Relaxed point defects in Li3Ag2F5Te5Ba5 (P-4m2)

Each is one defect in a periodic cell, named by the atoms that it adds and removes. Nearby atoms may have rearranged, and its site needn't be the most stable one. Unless it was free, the lattice is the bulk crystal's, which may come from another functional.

O in place of one F atom (Ag16Ba40F39Li24OTe40, charge -1), loosely relaxed in r2SCAN:
160
Lattice="9.0741 0 0 0 9.0741 0 0 0 48.4271" pbc="T T T"
Li 0 0 0
Li 4.537 0 0
Li 2.269 2.269 0
Li 6.806 2.269 0
Li 0 4.537 0
Li 4.537 4.537 0
Li 2.269 6.806 0
Li 6.806 6.806 0
Te 0 2.269 1.64
Te 4.537 2.268 1.64
Te 0 6.806 1.64
Te 4.537 6.806 1.64
Ba 2.269 0 3.42
Ba 6.806 0 3.42
Ba 2.269 4.537 3.421
Ba 6.806 4.537 3.42
F 0.001 -0.001 4.834
F 2.268 2.269 4.822
F 6.805 2.269 4.822
F 0.001 4.536 4.834
F 4.538 4.536 4.834
F 2.268 6.806 4.822
F 6.805 6.806 4.822
F 4.538 9.073 4.834
Ba 0 2.268 6.275
Ba 4.537 2.268 6.275
Ba 0 6.805 6.275
Ba 4.537 6.805 6.275
Te 2.269 0 7.94
Te 6.805 0 7.942
Te 2.269 4.538 7.943
Te 6.806 4.537 7.94
Ag 0 0 9.679
Ag 4.537 0 9.679
Li 2.269 2.269 9.689
Li 6.806 2.269 9.689
Ag 0 4.537 9.678
Ag 4.537 4.537 9.679
Li 2.269 6.806 9.689
Li 6.805 6.805 9.689
Te 0 2.269 11.379
Te 4.537 2.269 11.378
Te 0 6.805 11.379
Te 4.537 6.805 11.379
Ba 2.269 0 13.126
Ba 6.806 0 13.126
Ba 2.269 4.537 13.13
Ba 6.805 4.537 13.13
F 0 -0.001 14.505
F 4.537 -0.001 14.5
F 2.266 2.267 14.503
F 6.807 2.267 14.503
F 0 4.536 14.503
F 4.537 4.536 14.499
F 2.266 6.808 14.503
F 6.807 6.808 14.503
Ba 0 2.27 15.988
Ba 4.537 2.267 15.981
Ba 0 6.803 15.989
Ba 4.537 6.806 15.981
Te 2.26 0 17.608
Te 6.814 0 17.608
Te 2.27 4.535 17.594
Te 6.803 4.536 17.594
Ag 0 4.534 19.317
Li 2.284 2.267 19.373
Li 6.794 2.267 19.372
Ag 4.536 4.534 19.373
Li 2.281 6.803 19.372
Li 6.791 6.804 19.373
Ag 0 9.071 19.357
Ag 4.537 9.07 19.354
Te 4.541 2.248 21.05
Te 0 2.278 21.003
Te -0.001 6.792 21.004
Te 4.534 6.816 21.05
Ba 2.278 4.534 22.767
Ba 6.798 4.533 22.769
Ba 2.174 9.069 22.875
Ba 6.901 9.068 22.877
F 0.002 4.532 24.132
F 2.322 2.317 24.211
F 6.752 2.316 24.209
F 4.538 4.532 24.212
F 2.321 6.748 24.212
F 6.752 6.747 24.209
O 0.002 9.068 24.21
F 4.538 9.07 24.286
Ba -0.001 2.168 25.544
Ba 9.072 6.896 25.545
Ba 4.54 2.272 25.655
Ba 4.54 6.793 25.653
Te 2.259 4.535 27.37
Te 6.818 4.532 27.369
Te 2.286 9.071 27.415
Te 6.789 9.07 27.413
Li 2.269 2.28 29.05
Li 6.807 2.278 29.049
Ag 4.54 4.535 29.05
Li 2.27 6.79 29.05
Li 6.807 6.788 29.049
Ag 0.001 4.535 29.067
Ag 0 9.072 29.066
Ag 4.539 9.072 29.104
Te 0.001 2.261 30.818
Te 4.537 2.269 30.829
Te 0.003 6.808 30.817
Te 4.538 6.801 30.828
Ba 2.268 4.536 32.443
Ba 6.809 4.536 32.443
Ba 2.27 9.073 32.436
Ba 6.806 9.073 32.436
F 4.538 -0.001 33.921
F 2.267 2.266 33.921
F 6.807 2.266 33.922
F 0.001 4.536 33.925
F 4.538 4.536 33.925
F 2.267 6.808 33.921
F 6.807 6.807 33.922
F 0.001 9.073 33.92
Ba 0.001 2.268 35.298
Ba 4.537 2.269 35.294
Ba 0.001 6.805 35.298
Ba 4.537 6.804 35.295
Te 2.268 0 37.051
Te 6.807 0 37.051
Te 2.27 4.537 37.052
Te 6.805 4.537 37.051
Ag 0 0 38.748
Ag 4.537 0 38.749
Li 2.269 2.269 38.738
Li 6.806 2.269 38.738
Ag 0 4.537 38.748
Ag 4.537 4.537 38.748
Li 2.269 6.806 38.738
Li 6.806 6.806 38.739
Te 0 2.268 40.484
Te 4.536 2.269 40.484
Te 0 6.805 40.484
Te 4.536 6.805 40.483
Ba 2.269 0 42.153
Ba 6.807 0 42.153
Ba 2.269 4.537 42.153
Ba 6.807 4.537 42.153
F 0.001 -0.001 43.593
F 4.538 -0.001 43.593
F 2.268 2.269 43.605
F 6.805 2.269 43.605
F 0.001 4.536 43.593
F 4.538 4.536 43.593
F 2.268 6.806 43.605
F 6.806 6.806 43.605
Ba 0 2.268 45.007
Ba 4.537 2.268 45.007
Ba 0 6.806 45.007
Ba 4.537 6.806 45.007
Te 2.269 0 46.788
Te 6.806 0 46.788
Te 2.269 4.537 46.788
Te 6.806 4.537 46.788

O in place of one F atom (Ag16Ba40F39Li24OTe40, charge +1), loosely relaxed in r2SCAN:
160
Lattice="9.0741 0 0 0 9.0741 0 0 0 48.4271" pbc="T T T"
Li 9.067 4.536 0.032
Te 4.511 2.259 1.631
Te 4.513 6.813 1.634
Te 9.069 2.214 1.723
Te 9.07 6.859 1.721
Ba 6.694 0 3.258
Ba 2.293 4.535 3.317
Ba 6.811 4.537 3.295
Ba 2.274 -0.001 3.512
F 9.064 4.536 4.72
F 6.833 2.223 4.762
F 2.331 2.362 4.821
F 4.595 4.535 4.788
F 2.332 6.71 4.824
F 6.835 6.852 4.762
F 4.551 -0.001 4.861
O 1.096 0.001 6.06
Ba 4.59 2.307 6.193
Ba 9.072 2.372 6.209
Ba 0.002 6.7 6.207
Ba 4.592 6.765 6.196
Te 2.204 9.072 7.746
Te 6.837 0 7.872
Te 2.263 4.537 7.921
Te 6.794 4.537 7.954
Ag 0.038 -0.001 9.603
Ag 4.527 4.533 9.646
Li 6.797 2.289 9.655
Li 2.157 2.377 9.667
Ag 9.06 4.536 9.681
Li 2.155 6.698 9.663
Li 6.803 6.785 9.654
Ag 4.914 9.07 9.814
Te 4.445 2.257 11.314
Te 4.446 6.812 11.316
Te 9.031 2.247 11.361
Te 9.034 6.824 11.361
Ba 2.223 4.537 13.149
Ba 6.771 4.537 13.123
Ba 2.236 -0.001 13.155
Ba 6.783 0 13.169
F 9.047 -0.001 14.529
F 2.24 2.273 14.515
F 6.773 2.278 14.5
F 4.509 4.536 14.479
F 9.035 4.537 14.506
F 2.24 6.801 14.515
F 6.773 6.797 14.5
F 4.511 9.073 14.512
Ba 4.512 2.273 16.002
Ba 9.049 2.273 16.01
Ba 4.512 6.8 16.002
Ba 9.049 6.801 16.011
Te 2.254 0 17.626
Te 6.785 0 17.621
Te 2.254 4.537 17.628
Te 6.785 4.537 17.629
Ag 4.522 0 19.369
Ag 9.057 0 19.366
Li 2.259 2.266 19.385
Li 6.794 2.267 19.385
Ag 4.522 4.537 19.373
Ag 9.057 4.537 19.37
Li 2.259 6.807 19.385
Li 6.794 6.807 19.385
Te 4.529 2.268 21.065
Te 9.067 2.269 21.065
Te 4.529 6.807 21.064
Te 9.068 6.806 21.064
Ba 2.263 0 22.813
Ba 6.801 0 22.814
Ba 2.263 4.537 22.812
Ba 6.801 4.537 22.813
F 4.533 -0.001 24.208
F 9.07 -0.001 24.209
F 2.264 2.269 24.208
F 6.802 2.269 24.209
F 4.533 4.536 24.208
F 9.07 4.536 24.208
F 2.264 6.806 24.208
F 6.802 6.806 24.209
Ba 4.534 2.268 25.666
Ba 9.071 2.268 25.666
Ba 4.534 6.805 25.666
Ba 9.071 6.805 25.666
Te 2.266 0 27.336
Te 6.803 0 27.335
Te 2.266 4.537 27.336
Te 6.803 4.537 27.338
Ag 4.535 0 29.056
Ag 9.072 0 29.056
Li 2.267 2.269 29.061
Li 6.804 2.268 29.06
Ag 4.535 4.537 29.056
Ag 9.072 4.537 29.056
Li 2.267 6.806 29.06
Li 6.804 6.806 29.061
Te 4.537 2.27 30.769
Te 9.071 2.27 30.77
Te 0 6.804 30.768
Te 4.537 6.805 30.769
Ba 2.267 0 32.47
Ba 6.804 0.001 32.469
Ba 2.267 4.537 32.469
Ba 6.804 4.537 32.468
F 4.536 -0.001 33.898
F 9.073 -0.001 33.897
F 2.266 2.269 33.897
F 6.803 2.269 33.896
F 4.536 4.536 33.897
F 9.073 4.536 33.896
F 2.266 6.806 33.897
F 6.803 6.806 33.896
Ba 4.535 2.269 35.316
Ba 9.072 2.268 35.315
Ba 4.535 6.805 35.316
Ba 9.072 6.805 35.315
Te 2.268 0 37.044
Te 6.807 0 37.043
Te 2.268 4.538 37.042
Te 6.804 4.537 37.042
Ag 4.535 0 38.743
Ag 9.073 0 38.745
Li 2.265 2.268 38.736
Li 6.803 2.268 38.737
Ag 4.535 4.537 38.745
Ag 9.073 4.537 38.745
Li 2.265 6.806 38.737
Li 6.803 6.806 38.737
Te 4.532 2.266 40.471
Te 9.071 2.266 40.471
Te 4.533 6.807 40.471
Te 9.071 6.807 40.471
Ba 2.266 0 42.134
Ba 6.799 0 42.131
Ba 2.265 4.537 42.126
Ba 6.8 4.537 42.125
F 9.068 -0.001 43.584
F 2.265 2.274 43.604
F 6.794 2.273 43.604
F 4.533 4.536 43.598
F 9.069 4.536 43.585
F 2.265 6.801 43.604
F 6.794 6.802 43.603
F 4.534 9.073 43.598
Ba 4.529 2.271 44.982
Ba 9.066 2.271 44.969
Ba 4.529 6.802 44.982
Ba 9.065 6.802 44.97
Te 2.251 0 46.792
Te 6.799 -0.001 46.831
Te 2.24 4.537 46.851
Te 6.809 4.537 46.853
Li 0.003 -0.001 48.418
Li 4.501 -0.001 48.38
Li 2.237 2.241 48.418
Li 6.805 2.258 48.417
Li 4.52 4.537 48.398
Li 2.238 6.833 48.418
Li 6.805 6.815 48.418

O in place of one F atom (Ag16Ba40F39Li24OTe40, atomic moments summing to 0.7 μB), loosely relaxed in r2SCAN:
160
Lattice="9.0741 0 0 0 9.0741 0 0 0 48.4271" pbc="T T T"
Li 0 0 0
Li 4.537 0 0
Li 2.269 2.269 0
Li 6.806 2.269 0
Li 0 4.537 0
Li 4.537 4.537 0
Li 2.269 6.806 0
Li 6.806 6.806 0
Te 0 2.268 1.637
Te 4.537 2.268 1.638
Te 0 6.805 1.637
Te 4.537 6.806 1.638
Ba 2.269 0 3.409
Ba 6.806 0 3.409
Ba 2.269 4.537 3.41
Ba 6.806 4.537 3.409
F 2.268 2.269 4.829
F 6.805 2.269 4.829
F 0.001 4.536 4.841
F 4.538 4.536 4.841
F 2.268 6.806 4.829
F 6.805 6.806 4.829
F 0.001 9.073 4.841
F 4.538 9.073 4.841
Ba 0 2.268 6.261
Ba 4.537 2.267 6.261
Ba 0 6.805 6.261
Ba 4.537 6.805 6.261
Te 2.271 0 7.958
Te 6.804 0 7.958
Te 2.27 4.538 7.959
Te 6.804 4.538 7.959
Ag 0 0 9.679
Ag 4.537 -0.001 9.681
Li 2.269 2.268 9.678
Li 6.805 2.268 9.678
Ag 0 4.537 9.678
Ag 4.537 4.537 9.681
Li 2.269 6.806 9.678
Li 6.805 6.806 9.678
Te 0 2.27 11.394
Te 4.537 2.269 11.396
Te 0 6.802 11.394
Te 4.537 6.804 11.397
Ba 2.267 0 13.085
Ba 6.807 0 13.085
Ba 2.268 4.537 13.086
Ba 6.807 4.537 13.086
F 0.001 -0.001 14.512
F 4.538 -0.001 14.507
F 2.266 2.268 14.511
F 6.806 2.268 14.511
F 0.001 4.536 14.512
F 4.538 4.536 14.507
F 2.267 6.806 14.511
F 6.807 6.806 14.511
Ba 0 2.268 15.939
Ba 4.537 2.267 15.933
Ba 0 6.805 15.939
Ba 4.537 6.806 15.933
Te 6.806 0 17.633
Te 2.278 4.537 17.626
Te 6.796 4.536 17.626
Te 2.269 9.073 17.634
Ag 0 4.536 19.322
Ag 4.537 -0.001 19.36
Li 2.283 2.264 19.367
Li 6.794 2.265 19.367
Ag 4.537 4.537 19.377
Li 2.282 6.807 19.367
Li 6.792 6.809 19.368
Ag 0 9.072 19.36
Te 0.001 2.287 21.019
Te 0.002 6.785 21.019
Te 4.539 2.261 21.058
Te 4.536 6.812 21.059
Ba 2.276 4.534 22.774
Ba 6.801 4.535 22.775
Ba 6.894 0 22.881
Ba 2.183 9.072 22.881
F 0.002 4.532 24.134
F 2.321 2.32 24.213
F 6.756 2.32 24.212
F 4.539 4.536 24.213
F 2.322 6.752 24.213
F 6.756 6.752 24.212
O 0.002 9.073 24.212
F 4.539 9.073 24.291
Ba 0.001 2.181 25.546
Ba 0.003 6.894 25.545
Ba 4.539 2.273 25.648
Ba 4.54 6.801 25.649
Te 2.288 0 27.403
Te 2.26 4.537 27.367
Te 6.817 4.535 27.365
Te 6.786 9.073 27.404
Ag 4.541 4.537 29.048
Ag 0.002 0.001 29.065
Ag 4.539 0 29.1
Li 2.268 2.281 29.058
Li 6.81 2.281 29.058
Ag 0.003 4.537 29.066
Li 2.269 6.794 29.058
Li 6.811 6.793 29.057
Te 0.002 2.269 30.794
Te 4.539 2.28 30.801
Te 0.003 6.806 30.793
Te 4.539 6.796 30.8
Ba 2.269 0 32.485
Ba 6.807 0 32.485
Ba 2.268 4.537 32.491
Ba 6.808 4.537 32.49
F 0.002 -0.001 33.912
F 4.538 -0.001 33.912
F 2.268 2.267 33.913
F 6.807 2.268 33.913
F 0.002 4.536 33.916
F 4.539 4.536 33.916
F 2.268 6.807 33.912
F 6.807 6.807 33.912
Ba 0.001 2.268 35.338
Ba 4.538 2.268 35.337
Ba 0.001 6.806 35.339
Ba 4.538 6.806 35.338
Te 2.272 0 37.035
Te 6.804 0 37.034
Te 2.267 4.537 37.034
Te 6.809 4.537 37.034
Ag 0.001 0 38.746
Ag 4.538 0 38.747
Li 2.269 2.269 38.748
Li 6.805 2.269 38.748
Ag 0.001 4.537 38.745
Ag 4.538 4.537 38.745
Li 2.269 6.805 38.748
Li 6.806 6.805 38.748
Te 0 2.27 40.464
Te 4.536 2.266 40.466
Te 0 6.803 40.465
Te 4.536 6.808 40.464
Ba 2.27 0 42.165
Ba 6.806 0 42.165
Ba 2.269 4.537 42.165
Ba 6.807 4.537 42.165
F 0.001 -0.001 43.585
F 4.538 -0.001 43.585
F 2.268 2.269 43.597
F 6.805 2.269 43.597
F 0.001 4.536 43.585
F 4.538 4.536 43.585
F 2.268 6.806 43.597
F 6.805 6.806 43.597
Ba 0 2.268 45.017
Ba 4.537 2.268 45.017
Ba 0 6.805 45.017
Ba 4.537 6.805 45.017
Te 2.269 0 46.79
Te 6.806 0 46.79
Te 2.269 4.537 46.79
Te 6.806 4.537 46.79
